Relaxed structures from a DFT study of CH2 adsorbed on bare Rh(111)

They can include metastable forms and reference structures, such as a clean host or a free molecule. Learned potentials proposed many of the starting structures, and made any amorphous part.

A slab (CH2Rh64), relaxed in r2SCAN+rVV10 with the first 32 atoms held:
67
Lattice="10.7142 0 0 -5.3571 9.2788 0 0 0 23" pbc="T T F"
Rh 0 1.546 5
Rh 2.679 1.546 5
Rh 5.357 1.546 5
Rh 8.036 1.546 5
Rh -1.339 3.866 5
Rh 1.339 3.866 5
Rh 4.018 3.866 5
Rh 6.696 3.866 5
Rh -2.679 6.186 5
Rh 0 6.186 5
Rh 2.679 6.186 5
Rh 5.357 6.186 5
Rh -4.018 8.506 5
Rh -1.339 8.506 5
Rh 1.339 8.506 5
Rh 4.018 8.506 5
Rh 1.339 0.773 7.187
Rh 4.018 0.773 7.187
Rh 6.696 0.773 7.187
Rh 9.375 0.773 7.187
Rh 0 3.093 7.187
Rh 2.679 3.093 7.187
Rh 5.357 3.093 7.187
Rh 8.036 3.093 7.187
Rh -1.339 5.413 7.187
Rh 1.339 5.413 7.187
Rh 4.018 5.413 7.187
Rh 6.696 5.413 7.187
Rh -2.679 7.732 7.187
Rh 0 7.732 7.187
Rh 2.679 7.732 7.187
Rh 5.357 7.732 7.187
Rh 10.706 0 9.339
Rh 1.331 2.324 9.338
Rh 4.013 2.319 9.331
Rh 6.696 2.323 9.338
Rh 2.67 4.641 9.336
Rh 5.358 4.638 9.336
Rh -2.682 4.655 9.34
Rh -0.004 4.654 9.337
Rh -1.344 6.954 9.342
Rh 1.341 6.962 9.326
Rh 4.015 6.96 9.341
Rh 6.687 6.963 9.323
Rh -2.681 9.275 9.337
Rh -0.005 9.273 9.337
Rh 2.676 9.278 9.336
Rh -1.344 2.342 9.375
Rh 0 1.525 11.491
Rh 2.671 1.541 11.487
Rh 5.356 1.538 11.489
Rh 8.024 1.525 11.489
Rh 1.373 3.839 11.493
Rh 6.647 3.842 11.492
Rh 4.011 3.867 11.485
Rh 2.657 6.181 11.489
Rh 5.363 6.18 11.488
Rh -4.013 8.485 11.489
Rh -1.35 8.546 11.493
Rh 1.319 8.484 11.488
Rh 4.011 8.494 11.494
Rh -1.341 3.821 11.562
Rh -2.699 6.181 11.594
Rh 0.003 6.173 11.587
C -1.352 5.509 12.909
H -1.34 4.353 13.256
H -1.362 5.977 13.9

A slab (CH2Rh64), relaxed in r2SCAN+rVV10 with the first 32 atoms held:
67
Lattice="10.7142 0 0 -5.3571 9.2788 0 0 0 23" pbc="T T F"
Rh 0 1.546 5
Rh 2.679 1.546 5
Rh 5.357 1.546 5
Rh 8.036 1.546 5
Rh -1.339 3.866 5
Rh 1.339 3.866 5
Rh 4.018 3.866 5
Rh 6.696 3.866 5
Rh -2.679 6.186 5
Rh 0 6.186 5
Rh 2.679 6.186 5
Rh 5.357 6.186 5
Rh -4.018 8.506 5
Rh -1.339 8.506 5
Rh 1.339 8.506 5
Rh 4.018 8.506 5
Rh 1.339 0.773 7.187
Rh 4.018 0.773 7.187
Rh 6.696 0.773 7.187
Rh 9.375 0.773 7.187
Rh 0 3.093 7.187
Rh 2.679 3.093 7.187
Rh 5.357 3.093 7.187
Rh 8.036 3.093 7.187
Rh -1.339 5.413 7.187
Rh 1.339 5.413 7.187
Rh 4.018 5.413 7.187
Rh 6.696 5.413 7.187
Rh -2.679 7.732 7.187
Rh 0 7.732 7.187
Rh 2.679 7.732 7.187
Rh 5.357 7.732 7.187
Rh 2.671 0.004 9.333
Rh 5.355 0.007 9.336
Rh 10.704 0.004 9.337
Rh 1.33 2.327 9.336
Rh 4.018 2.323 9.336
Rh 6.704 2.316 9.338
Rh 9.366 2.325 9.339
Rh -2.671 4.635 9.338
Rh 0.001 4.645 9.326
Rh 2.677 4.645 9.337
Rh -1.347 6.957 9.336
Rh 1.334 6.962 9.338
Rh 4.012 6.958 9.338
Rh 6.693 6.957 9.336
Rh 2.674 9.275 9.326
Rh 5.371 4.631 9.373
Rh 0.026 1.531 11.493
Rh 5.306 1.534 11.491
Rh 2.665 1.556 11.487
Rh 1.304 3.873 11.49
Rh 3.984 3.876 11.492
Rh -2.694 6.236 11.491
Rh -0.022 6.182 11.487
Rh 2.659 6.197 11.493
Rh 5.332 6.21 11.492
Rh -4.033 8.512 11.487
Rh -1.344 8.508 11.485
Rh 1.332 8.527 11.487
Rh 3.995 8.533 11.49
Rh 8.021 1.551 11.588
Rh -1.351 3.877 11.588
Rh 6.641 3.898 11.566
C 8.089 3.062 12.907
H 7.089 3.64 13.26
H 8.495 2.828 13.898

A slab (CH2Rh64), relaxed in r2SCAN+rVV10 with the first 32 atoms held:
67
Lattice="10.7142 0 0 -5.3571 9.2788 0 0 0 23" pbc="T T F"
Rh 0 1.546 5
Rh 2.679 1.546 5
Rh 5.357 1.546 5
Rh 8.036 1.546 5
Rh -1.339 3.866 5
Rh 1.339 3.866 5
Rh 4.018 3.866 5
Rh 6.696 3.866 5
Rh -2.679 6.186 5
Rh 0 6.186 5
Rh 2.679 6.186 5
Rh 5.357 6.186 5
Rh -4.018 8.506 5
Rh -1.339 8.506 5
Rh 1.339 8.506 5
Rh 4.018 8.506 5
Rh 1.339 0.773 7.187
Rh 4.018 0.773 7.187
Rh 6.696 0.773 7.187
Rh 9.375 0.773 7.187
Rh 0 3.093 7.187
Rh 2.679 3.093 7.187
Rh 5.357 3.093 7.187
Rh 8.036 3.093 7.187
Rh -1.339 5.413 7.187
Rh 1.339 5.413 7.187
Rh 4.018 5.413 7.187
Rh 6.696 5.413 7.187
Rh -2.679 7.732 7.187
Rh 0 7.732 7.187
Rh 2.679 7.732 7.187
Rh 5.357 7.732 7.187
Rh 0 0 9.341
Rh 2.686 0.005 9.336
Rh 5.349 0.001 9.33
Rh 8.025 0.007 9.333
Rh 1.339 2.319 9.332
Rh 4.013 2.312 9.332
Rh 6.695 2.31 9.341
Rh 9.37 2.323 9.332
Rh -0.005 4.645 9.33
Rh 2.674 4.642 9.338
Rh 5.354 4.638 9.334
Rh 8.03 4.645 9.336
Rh -4.018 6.963 9.334
Rh -1.335 6.964 9.35
Rh 1.324 6.965 9.332
Rh 4.01 6.963 9.335
Rh -0.008 1.549 11.487
Rh 2.634 1.572 11.484
Rh 8.064 1.568 11.485
Rh -1.345 3.856 11.482
Rh 1.333 3.87 11.488
Rh 4.013 3.872 11.493
Rh 6.684 3.873 11.493
Rh 0.021 6.139 11.522
Rh -2.715 6.177 11.525
Rh 2.673 6.188 11.496
Rh 5.35 6.189 11.487
Rh -4.032 8.514 11.491
Rh 4.013 8.509 11.495
Rh 5.35 1.606 11.578
Rh -1.377 8.513 11.617
Rh 1.397 8.485 11.571
H -1.355 6.893 12.497
C 5.402 0.032 12.722
H 5.432 0.027 13.818

A slab (CH2Rh64), relaxed in rev-vdW-DF2 with the first 32 atoms held:
67
Lattice="10.7806 0 0 -5.3903 9.3363 0 0 0 23.1426" pbc="T T F"
Rh 0 1.556 5.031
Rh 2.696 1.556 5.031
Rh 5.39 1.556 5.031
Rh 8.086 1.556 5.031
Rh -1.347 3.89 5.031
Rh 1.347 3.89 5.031
Rh 4.043 3.89 5.031
Rh 6.737 3.89 5.031
Rh -2.696 6.224 5.031
Rh 0 6.224 5.031
Rh 2.696 6.224 5.031
Rh 5.39 6.224 5.031
Rh -4.043 8.559 5.031
Rh -1.347 8.559 5.031
Rh 1.347 8.559 5.031
Rh 4.043 8.559 5.031
Rh 1.347 0.778 7.232
Rh 4.043 0.778 7.232
Rh 6.737 0.778 7.232
Rh 9.433 0.778 7.232
Rh 0 3.112 7.232
Rh 2.696 3.112 7.232
Rh 5.39 3.112 7.232
Rh 8.086 3.112 7.232
Rh -1.347 5.447 7.232
Rh 1.347 5.447 7.232
Rh 4.043 5.447 7.232
Rh 6.738 5.447 7.232
Rh -2.696 7.78 7.232
Rh 0 7.78 7.232
Rh 2.696 7.78 7.232
Rh 5.39 7.78 7.232
Rh -0.001 0.003 9.397
Rh 2.693 0.003 9.4
Rh 5.391 0.001 9.396
Rh 8.082 0 9.398
Rh -1.347 2.341 9.397
Rh 1.345 2.332 9.386
Rh 4.037 2.341 9.396
Rh 6.735 2.339 9.392
Rh -2.695 4.673 9.396
Rh 0 4.674 9.403
Rh 2.681 4.664 9.399
Rh 5.382 4.674 9.398
Rh -4.048 7.009 9.399
Rh -1.356 7.009 9.383
Rh 1.331 6.999 9.402
Rh 4.021 6.996 9.433
Rh 0.008 1.583 11.559
Rh 2.688 1.576 11.56
Rh 5.386 1.561 11.558
Rh 8.091 1.561 11.561
Rh -1.386 3.88 11.565
Rh 4.081 3.875 11.565
Rh 6.738 3.899 11.56
Rh -2.676 6.231 11.561
Rh 2.73 6.248 11.627
Rh 5.408 6.235 11.563
Rh -4.037 8.57 11.565
Rh -1.341 8.556 11.559
Rh 1.343 8.611 11.564
Rh 4.055 8.579 11.561
Rh 1.358 3.895 11.655
Rh -0.004 6.243 11.662
C 1.258 5.407 12.99
H 2.258 5.968 13.351
H 0.822 5.17 13.977

A slab (CH2Rh64), relaxed in vdW-DF2 with the first 32 atoms held:
67
Lattice="11.1738 0 0 -5.5869 9.6768 0 0 0 23.9867" pbc="T T F"
Rh 0 1.612 5.214
Rh 2.794 1.612 5.214
Rh 5.587 1.612 5.214
Rh 8.381 1.612 5.214
Rh -1.396 4.032 5.214
Rh 1.396 4.032 5.214
Rh 4.19 4.032 5.214
Rh 6.983 4.032 5.214
Rh -2.794 6.451 5.214
Rh 0 6.451 5.214
Rh 2.794 6.451 5.214
Rh 5.587 6.451 5.214
Rh -4.19 8.871 5.214
Rh -1.396 8.871 5.214
Rh 1.396 8.871 5.214
Rh 4.19 8.871 5.214
Rh 1.396 0.806 7.495
Rh 4.19 0.806 7.495
Rh 6.983 0.806 7.495
Rh 9.777 0.806 7.495
Rh 0 3.226 7.495
Rh 2.794 3.226 7.495
Rh 5.587 3.226 7.495
Rh 8.381 3.226 7.495
Rh -1.396 5.645 7.495
Rh 1.396 5.645 7.495
Rh 4.19 5.645 7.495
Rh 6.983 5.645 7.495
Rh -2.794 8.064 7.495
Rh 0 8.064 7.495
Rh 2.794 8.064 7.495
Rh 5.587 8.064 7.495
Rh 0.006 0.009 9.732
Rh 2.794 0.006 9.747
Rh 8.375 -0.001 9.735
Rh -1.396 2.425 9.734
Rh 1.391 2.426 9.732
Rh 4.179 2.425 9.736
Rh 6.975 2.422 9.731
Rh -2.792 4.843 9.732
Rh 2.772 4.838 9.742
Rh 5.577 4.844 9.736
Rh 1.382 7.248 9.748
Rh -4.186 7.267 9.733
Rh -1.401 7.258 9.732
Rh 4.182 7.26 9.733
Rh -0.003 9.673 9.736
Rh 0.004 4.848 9.753
Rh -0.004 1.624 11.978
Rh 2.775 1.649 11.989
Rh 5.574 1.614 11.98
Rh 8.368 1.607 11.982
Rh -1.461 4.01 11.965
Rh 4.198 4.037 11.988
Rh 6.966 4.033 11.977
Rh -2.796 6.456 11.979
Rh 2.846 6.486 11.959
Rh 5.599 6.465 11.978
Rh -4.185 8.884 11.985
Rh -1.38 8.85 11.987
Rh 1.394 8.89 11.986
Rh 4.203 8.889 11.98
Rh 1.397 4.051 12.146
Rh 0.006 6.453 12.152
C 0.729 5.267 13.683
H -0.05 4.818 14.306
H 1.516 5.719 14.293

A slab (CH2Rh64), relaxed in RPBE with the first 32 atoms held:
67
Lattice="10.8985 0 0 -5.4492 9.4384 0 0 0 23.3956" pbc="T T F"
Rh 0 1.573 5.086
Rh 2.725 1.573 5.086
Rh 5.449 1.573 5.086
Rh 8.174 1.573 5.086
Rh -1.362 3.933 5.086
Rh 1.362 3.933 5.086
Rh 4.087 3.933 5.086
Rh 6.811 3.933 5.086
Rh -2.725 6.292 5.086
Rh 0 6.292 5.086
Rh 2.725 6.292 5.086
Rh 5.449 6.292 5.086
Rh -4.087 8.652 5.086
Rh -1.362 8.652 5.086
Rh 1.362 8.652 5.086
Rh 4.087 8.652 5.086
Rh 1.362 0.786 7.311
Rh 4.087 0.786 7.311
Rh 6.811 0.786 7.311
Rh 9.536 0.786 7.311
Rh 0 3.146 7.311
Rh 2.725 3.146 7.311
Rh 5.449 3.146 7.311
Rh 8.174 3.146 7.311
Rh -1.362 5.506 7.311
Rh 1.362 5.506 7.311
Rh 4.087 5.506 7.311
Rh 6.811 5.506 7.311
Rh -2.725 7.865 7.311
Rh 0 7.865 7.311
Rh 2.725 7.865 7.311
Rh 5.449 7.865 7.311
Rh -0.001 0.003 9.496
Rh 2.721 0.003 9.499
Rh 5.449 0.001 9.495
Rh 8.17 -0.001 9.498
Rh -1.362 2.367 9.496
Rh 1.359 2.358 9.485
Rh 4.08 2.367 9.495
Rh 6.808 2.365 9.491
Rh -2.724 4.725 9.496
Rh 0 4.726 9.503
Rh 2.708 4.715 9.498
Rh 5.44 4.726 9.497
Rh -1.371 7.086 9.483
Rh 1.345 7.076 9.501
Rh 4.062 7.071 9.537
Rh 6.806 7.086 9.5
Rh 0.009 1.602 11.681
Rh 2.716 1.596 11.683
Rh 5.444 1.579 11.679
Rh 8.18 1.579 11.683
Rh -1.406 3.921 11.686
Rh 4.128 3.916 11.687
Rh 6.811 3.942 11.681
Rh -2.703 6.299 11.684
Rh 5.467 6.303 11.686
Rh -1.355 8.648 11.682
Rh -4.08 8.665 11.688
Rh 1.357 8.709 11.685
Rh 4.099 8.674 11.684
Rh 1.373 3.943 11.791
Rh -0.001 6.309 11.799
Rh 2.76 6.316 11.759
C 1.273 5.468 13.121
H 2.277 6.037 13.472
H 0.856 5.236 14.115

A slab (CH2Rh64), relaxed in rev-vdW-DF2 with the first 32 atoms held:
67
Lattice="10.7806 0 0 -5.3903 9.3363 0 0 0 23.1426" pbc="T T F"
Rh 0 1.556 5.031
Rh 2.696 1.556 5.031
Rh 5.39 1.556 5.031
Rh 8.086 1.556 5.031
Rh -1.347 3.89 5.031
Rh 1.347 3.89 5.031
Rh 4.043 3.89 5.031
Rh 6.737 3.89 5.031
Rh -2.696 6.224 5.031
Rh 0 6.224 5.031
Rh 2.696 6.224 5.031
Rh 5.39 6.224 5.031
Rh -4.043 8.559 5.031
Rh -1.347 8.559 5.031
Rh 1.347 8.559 5.031
Rh 4.043 8.559 5.031
Rh 1.347 0.778 7.232
Rh 4.043 0.778 7.232
Rh 6.737 0.778 7.232
Rh 9.433 0.778 7.232
Rh 0 3.112 7.232
Rh 2.696 3.112 7.232
Rh 5.39 3.112 7.232
Rh 8.086 3.112 7.232
Rh -1.347 5.447 7.232
Rh 1.347 5.447 7.232
Rh 4.043 5.447 7.232
Rh 6.738 5.447 7.232
Rh -2.696 7.78 7.232
Rh 0 7.78 7.232
Rh 2.696 7.78 7.232
Rh 5.39 7.78 7.232
Rh -0.001 0.001 9.399
Rh 2.702 0.004 9.398
Rh 5.383 0.002 9.388
Rh 8.075 0.007 9.394
Rh 1.347 2.334 9.392
Rh 4.037 2.328 9.394
Rh 6.736 2.326 9.402
Rh 9.428 2.338 9.391
Rh -0.006 4.674 9.391
Rh 2.69 4.671 9.398
Rh 5.386 4.668 9.395
Rh 8.079 4.675 9.397
Rh -4.044 7.006 9.395
Rh -1.344 7.008 9.41
Rh 1.333 7.008 9.393
Rh 4.035 7.007 9.395
Rh -0.006 1.559 11.559
Rh 2.652 1.581 11.557
Rh 5.384 1.615 11.645
Rh 8.114 1.577 11.559
Rh -1.354 3.88 11.554
Rh 1.342 3.893 11.56
Rh 4.038 3.895 11.565
Rh 6.727 3.896 11.564
Rh -2.732 6.216 11.597
Rh 0.023 6.178 11.594
Rh 2.691 6.227 11.568
Rh 5.383 6.227 11.559
Rh 1.403 8.538 11.64
Rh -4.056 8.567 11.563
Rh 4.039 8.562 11.567
Rh -1.382 8.567 11.685
H -1.363 6.93 12.574
C 5.436 0.034 12.799
H 5.465 0.034 13.902

A slab (CH2Rh64), relaxed in vdW-DF2 with the first 32 atoms held:
67
Lattice="11.1738 0 0 -5.5869 9.6768 0 0 0 23.9867" pbc="T T F"
Rh 0 1.612 5.214
Rh 2.794 1.612 5.214
Rh 5.587 1.612 5.214
Rh 8.381 1.612 5.214
Rh -1.396 4.032 5.214
Rh 1.396 4.032 5.214
Rh 4.19 4.032 5.214
Rh 6.983 4.032 5.214
Rh -2.794 6.451 5.214
Rh 0 6.451 5.214
Rh 2.794 6.451 5.214
Rh 5.587 6.451 5.214
Rh -4.19 8.871 5.214
Rh -1.396 8.871 5.214
Rh 1.396 8.871 5.214
Rh 4.19 8.871 5.214
Rh 1.396 0.806 7.495
Rh 4.19 0.806 7.495
Rh 6.983 0.806 7.495
Rh 9.777 0.806 7.495
Rh 0 3.226 7.495
Rh 2.794 3.226 7.495
Rh 5.587 3.226 7.495
Rh 8.381 3.226 7.495
Rh -1.396 5.645 7.495
Rh 1.396 5.645 7.495
Rh 4.19 5.645 7.495
Rh 6.983 5.645 7.495
Rh -2.794 8.064 7.495
Rh 0 8.064 7.495
Rh 2.794 8.064 7.495
Rh 5.587 8.064 7.495
Rh -0.001 0 9.739
Rh 2.802 0.005 9.735
Rh 5.578 0.002 9.726
Rh 8.367 0.008 9.732
Rh 1.396 2.42 9.73
Rh 4.185 2.411 9.731
Rh 6.982 2.409 9.74
Rh 9.773 2.424 9.727
Rh -0.006 4.844 9.728
Rh 2.789 4.842 9.738
Rh 5.583 4.836 9.733
Rh 8.373 4.846 9.738
Rh -4.19 7.263 9.733
Rh -1.392 7.264 9.748
Rh 1.379 7.266 9.732
Rh 4.181 7.263 9.736
Rh -0.006 1.615 11.977
Rh 2.742 1.64 11.974
Rh 8.421 1.639 11.974
Rh -1.402 4.018 11.972
Rh 1.392 4.034 11.98
Rh 4.187 4.035 11.987
Rh 6.971 4.036 11.986
Rh -2.842 6.442 12.026
Rh 0.033 6.392 12.02
Rh 2.788 6.455 11.99
Rh 5.58 6.455 11.978
Rh -4.2 8.88 11.986
Rh 4.185 8.875 11.989
Rh 5.582 1.681 12.081
Rh 1.463 8.849 12.08
Rh -1.436 8.883 12.131
H -1.402 7.15 12.949
C 5.635 0.039 13.209
H 5.662 0.044 14.304

A slab (CH2Rh64), relaxed in RPBE with the first 32 atoms held:
67
Lattice="10.8985 0 0 -5.4492 9.4384 0 0 0 23.3956" pbc="T T F"
Rh 0 1.573 5.086
Rh 2.725 1.573 5.086
Rh 5.449 1.573 5.086
Rh 8.174 1.573 5.086
Rh -1.362 3.933 5.086
Rh 1.362 3.933 5.086
Rh 4.087 3.933 5.086
Rh 6.811 3.933 5.086
Rh -2.725 6.292 5.086
Rh 0 6.292 5.086
Rh 2.725 6.292 5.086
Rh 5.449 6.292 5.086
Rh -4.087 8.652 5.086
Rh -1.362 8.652 5.086
Rh 1.362 8.652 5.086
Rh 4.087 8.652 5.086
Rh 1.362 0.786 7.311
Rh 4.087 0.786 7.311
Rh 6.811 0.786 7.311
Rh 9.536 0.786 7.311
Rh 0 3.146 7.311
Rh 2.725 3.146 7.311
Rh 5.449 3.146 7.311
Rh 8.174 3.146 7.311
Rh -1.362 5.506 7.311
Rh 1.362 5.506 7.311
Rh 4.087 5.506 7.311
Rh 6.811 5.506 7.311
Rh -2.725 7.865 7.311
Rh 0 7.865 7.311
Rh 2.725 7.865 7.311
Rh 5.449 7.865 7.311
Rh -0.001 0.001 9.5
Rh 2.731 0.005 9.498
Rh 5.441 0.002 9.485
Rh 8.162 0.008 9.494
Rh 1.362 2.36 9.492
Rh 4.081 2.353 9.493
Rh 6.809 2.351 9.502
Rh 9.531 2.364 9.491
Rh -0.006 4.725 9.491
Rh 2.719 4.723 9.498
Rh 5.444 4.718 9.494
Rh 8.166 4.726 9.497
Rh -4.088 7.084 9.494
Rh -1.359 7.084 9.508
Rh 1.347 7.086 9.493
Rh 4.078 7.084 9.495
Rh -0.007 1.576 11.681
Rh 2.678 1.599 11.679
Rh 8.206 1.597 11.68
Rh -1.369 3.921 11.676
Rh 1.356 3.937 11.682
Rh 4.083 3.937 11.687
Rh 6.798 3.939 11.687
Rh 0.022 6.243 11.718
Rh -2.762 6.287 11.722
Rh 2.719 6.297 11.691
Rh 5.442 6.296 11.681
Rh -4.1 8.661 11.686
Rh 4.081 8.656 11.69
Rh 5.442 1.627 11.777
Rh 1.414 8.636 11.773
Rh -1.392 8.662 11.822
H -1.379 7.005 12.676
C 5.495 0.035 12.928
H 5.526 0.039 14.031
